Relaxed point defects in TbYSb2 (P4/mmm)

Each is one defect in a periodic cell, named by the atoms that it adds and removes. Nearby atoms may have rearranged, and its site needn't be the most stable one. Unless it was free, the lattice is the bulk crystal's, which may come from another functional.

One interstitial H atom (HSb4Tb2Y2), relaxed in r2SCAN+rVV10 with the lattice free:
9
Lattice="-4.3568 -4.3962 -0.0176 -8.7135 0 -0.0352 21.7587 0 -6.0993" pbc="T T T"
Sb 15.144 -2.208 -6.065
Tb 8.735 -4.248 -5.971
Tb 17.448 -0.167 -5.936
H 9.485 -2.208 -5.065
Y 2.119 -2.208 -3.019
Y 6.473 -2.208 -3.033
Sb 4.309 -0.019 -2.916
Sb 8.666 0 -2.899
Sb -10.616 -2.208 -0.06
